Relaxed structures from a DFT study of TiF4 adsorbed on bare anatase TiO2(101)

They can include metastable forms and reference structures, such as a clean host or a free molecule. Learned potentials proposed many of the starting structures, and made any amorphous part.

A slab (F4O96Ti49), relaxed in r2SCAN+rVV10 with the first 36 atoms held:
149
Lattice="11.3252 0 0 0 10.2475 0 0 0 30" pbc="T T F"
O 3.773 1.525 5
O 7.548 1.525 5
O 11.323 1.525 5
O 1.885 6.649 5
O 5.661 6.649 5
O 9.436 6.649 5
O 1.886 3.627 5.66
O 5.661 3.627 5.66
O 9.436 3.627 5.66
O 3.773 8.751 5.66
O 7.548 8.751 5.66
O 11.323 8.751 5.66
Ti 3.774 3.12 5.878
Ti 7.549 3.12 5.878
Ti 11.324 3.12 5.878
Ti 1.886 8.243 5.878
Ti 5.661 8.243 5.878
Ti 9.436 8.243 5.878
Ti 3.773 0.345 6.408
Ti 7.548 0.345 6.408
Ti 11.323 0.345 6.408
O 3.773 5.083 6.402
O 7.548 5.083 6.402
O 11.323 5.083 6.402
Ti 1.885 5.469 6.408
Ti 5.66 5.469 6.408
Ti 9.435 5.469 6.408
O 1.886 10.207 6.402
O 5.661 10.207 6.402
O 9.436 10.207 6.402
O 3.773 2.171 7.378
O 7.549 2.171 7.378
O 11.324 2.171 7.378
O 1.886 7.295 7.378
O 5.661 7.295 7.378
O 9.436 7.295 7.378
O 1.885 5.049 8.442
O 5.664 5.046 8.449
O 9.433 5.046 8.45
O 3.774 10.156 8.465
O 7.548 10.161 8.459
O 11.322 10.157 8.463
Ti 3.781 1.65 9.318
Ti 7.548 1.667 9.324
Ti 11.316 1.654 9.318
Ti 1.886 6.816 9.297
Ti 5.662 6.799 9.319
Ti 9.434 6.798 9.319
O 1.886 2.063 9.365
O 5.661 2.066 9.372
O 9.436 2.066 9.372
O 0 7.201 9.372
O 3.772 7.201 9.373
O 7.548 7.201 9.373
O 3.775 3.566 9.921
O 7.548 3.565 9.937
O 11.322 3.566 9.924
Ti 1.887 3.927 9.96
Ti 5.658 3.95 9.988
Ti 9.438 3.95 9.989
O 1.885 8.688 9.965
O 5.66 8.689 9.965
O 9.436 8.689 9.964
Ti 3.776 9.071 10.039
Ti 7.548 9.08 10.01
Ti 11.32 9.072 10.031
O 1.887 5.745 10.83
O 5.655 5.74 10.84
O 9.441 5.74 10.84
O 3.777 0.612 10.854
O 7.549 0.615 10.851
O 11.32 0.612 10.852
O 1.888 3.537 11.917
O 5.655 3.543 11.951
O 9.44 3.544 11.954
O -0.001 8.653 12.004
O 3.771 8.653 12.008
O 7.547 8.666 11.983
Ti 1.885 5.391 12.714
Ti 3.79 0.169 12.825
Ti 7.548 0.201 12.829
Ti 11.307 0.176 12.823
Ti 5.663 5.337 12.801
Ti 9.434 5.337 12.802
O 1.887 0.576 12.851
O 5.663 0.583 12.87
O 9.435 0.584 12.87
O 0.001 5.735 12.866
O 3.768 5.73 12.875
O 7.548 5.727 12.855
O 3.774 2.083 13.425
O 7.549 2.086 13.429
O 11.323 2.081 13.423
Ti 1.888 2.438 13.404
Ti 5.659 2.489 13.482
Ti 9.439 2.49 13.485
O 1.885 7.195 13.511
O 5.664 7.206 13.457
O 9.431 7.208 13.455
Ti 7.548 7.612 13.517
Ti 3.783 7.592 13.611
Ti 11.313 7.598 13.592
O 1.874 4.236 14.257
O 5.675 4.247 14.329
O 9.433 4.249 14.334
O 0.001 9.39 14.383
O 3.774 9.39 14.388
O 7.549 9.377 14.376
O 1.887 2.029 15.425
O 5.662 2.011 15.43
O 9.438 2.012 15.434
O 7.547 7.141 15.463
O 3.86 7.17 15.525
O 11.225 7.172 15.516
Ti 1.895 4.012 16.096
O 3.779 4.244 16.303
O 11.322 4.235 16.342
Ti 5.655 3.865 16.373
Ti 9.445 3.865 16.38
O 7.547 4.261 16.361
Ti 3.794 8.95 16.423
Ti 7.548 8.98 16.431
Ti 11.304 8.964 16.421
O 1.888 9.433 16.388
O 5.654 9.37 16.446
O 9.443 9.375 16.446
O 1.881 5.798 16.725
Ti 1.891 1.053 16.892
Ti 5.656 1.097 16.949
Ti 9.44 1.099 16.954
Ti 7.548 6.192 16.965
Ti 3.775 6.176 17.142
Ti 11.319 6.191 17.104
O 0.018 0.62 17.172
O 3.759 0.613 17.173
O 7.547 0.586 17.158
O 5.662 5.685 17.193
O 9.432 5.689 17.187
O 5.65 2.704 17.795
O 9.435 2.705 17.8
O 7.549 7.808 17.829
O 1.918 2.826 17.852
O 0.047 7.845 17.861
O 3.729 7.838 17.873
F 3.192 5.218 18.824
F 0.57 5.282 18.89
Ti 1.801 3.846 19.349
F 0.46 3.082 20.192
F 3.004 3.329 20.519

A slab (F4O96Ti49), relaxed in r2SCAN+rVV10 with the first 36 atoms held:
149
Lattice="11.3252 0 0 0 10.2475 0 0 0 30" pbc="T T F"
O 3.773 1.525 5
O 7.548 1.525 5
O 11.323 1.525 5
O 1.885 6.649 5
O 5.661 6.649 5
O 9.436 6.649 5
O 1.886 3.627 5.66
O 5.661 3.627 5.66
O 9.436 3.627 5.66
O 3.773 8.751 5.66
O 7.548 8.751 5.66
O 11.323 8.751 5.66
Ti 3.774 3.12 5.878
Ti 7.549 3.12 5.878
Ti 11.324 3.12 5.878
Ti 1.886 8.243 5.878
Ti 5.661 8.243 5.878
Ti 9.436 8.243 5.878
Ti 3.773 0.345 6.408
Ti 7.548 0.345 6.408
Ti 11.323 0.345 6.408
O 3.773 5.083 6.402
O 7.548 5.083 6.402
O 11.323 5.083 6.402
Ti 1.885 5.469 6.408
Ti 5.66 5.469 6.408
Ti 9.435 5.469 6.408
O 1.886 10.207 6.402
O 5.661 10.207 6.402
O 9.436 10.207 6.402
O 3.773 2.171 7.378
O 7.549 2.171 7.378
O 11.324 2.171 7.378
O 1.886 7.295 7.378
O 5.661 7.295 7.378
O 9.436 7.295 7.378
O 3.775 10.171 8.446
O 7.546 10.171 8.446
O 11.323 10.173 8.44
O 1.885 5.031 8.467
O 5.661 5.035 8.457
O 9.436 5.031 8.467
Ti 3.773 1.678 9.316
Ti 7.548 1.678 9.316
Ti 11.323 1.688 9.306
Ti 1.889 6.774 9.323
Ti 5.661 6.79 9.323
Ti 9.432 6.774 9.323
O 1.884 2.079 9.373
O 5.661 2.079 9.37
O 9.438 2.079 9.373
O 3.773 7.187 9.372
O 7.549 7.187 9.372
O 11.323 7.183 9.365
O 1.886 8.689 9.916
O 5.661 8.689 9.93
O 9.436 8.689 9.916
O 3.772 3.566 9.968
O 7.549 3.566 9.968
O 11.323 3.562 9.976
Ti 1.887 3.95 10.036
Ti 5.661 3.956 10.006
Ti 9.434 3.95 10.036
Ti 3.769 9.072 9.979
Ti 7.552 9.072 9.979
Ti 11.323 9.057 9.958
O 3.766 0.617 10.835
O 7.555 0.617 10.835
O 11.323 0.612 10.829
O 5.661 5.736 10.848
O 1.884 5.733 10.859
O 9.438 5.732 10.859
O 3.761 8.665 11.937
O 7.56 8.665 11.937
O 11.323 8.65 11.915
O 1.887 3.526 12.015
O 5.66 3.536 11.984
O 9.434 3.526 12.015
Ti 11.323 0.241 12.738
Ti 3.772 0.217 12.79
Ti 7.549 0.217 12.79
O 5.66 0.624 12.828
Ti 1.891 5.293 12.84
Ti 5.66 5.32 12.828
Ti 9.43 5.293 12.84
O 1.885 0.602 12.867
O 9.436 0.602 12.867
O 3.77 5.7 12.868
O 7.55 5.7 12.868
O 11.323 5.695 12.87
O 1.883 7.204 13.424
O 5.66 7.206 13.41
O 9.438 7.204 13.424
Ti 11.323 7.586 13.419
O 3.768 2.074 13.495
O 7.553 2.074 13.495
O 11.323 2.067 13.479
Ti 5.66 2.483 13.514
Ti 3.77 7.605 13.459
Ti 7.551 7.605 13.459
Ti 1.887 2.469 13.595
Ti 9.434 2.469 13.595
O 3.812 9.364 14.307
O 7.509 9.364 14.307
O 11.323 9.357 14.268
O 1.878 4.25 14.402
O 9.442 4.25 14.402
O 5.66 4.26 14.375
O 3.765 7.134 15.41
O 7.556 7.134 15.41
O 11.323 7.153 15.443
O 1.846 2.016 15.538
O 5.66 2.03 15.451
O 9.475 2.015 15.538
Ti 11.323 9.043 16.178
O 1.882 9.425 16.223
O 9.438 9.425 16.223
Ti 3.764 8.987 16.332
Ti 7.556 8.987 16.332
O 5.66 9.372 16.349
Ti 5.66 3.87 16.422
O 3.756 4.248 16.443
O 7.564 4.248 16.443
Ti 1.871 3.84 16.454
Ti 9.449 3.84 16.454
O 11.323 4.308 16.471
Ti 5.66 1.079 16.945
Ti 3.76 6.222 16.933
Ti 7.56 6.222 16.933
Ti 11.323 6.275 16.985
O 3.794 0.572 17.138
O 7.527 0.572 17.138
Ti 1.945 1.048 17.113
Ti 9.375 1.048 17.113
O 5.66 5.72 17.144
O 1.869 5.747 17.184
O 9.451 5.747 17.184
O 11.323 0.479 17.3
O 5.66 2.682 17.817
O 3.744 7.84 17.764
O 7.576 7.84 17.764
O 11.323 8.004 17.801
O 1.885 2.694 17.885
O 9.435 2.694 17.885
F 1.814 10.072 18.851
F 9.507 10.072 18.852
Ti 11.323 9.713 19.229
F 11.324 0.861 20.287
F 11.323 8.439 20.427
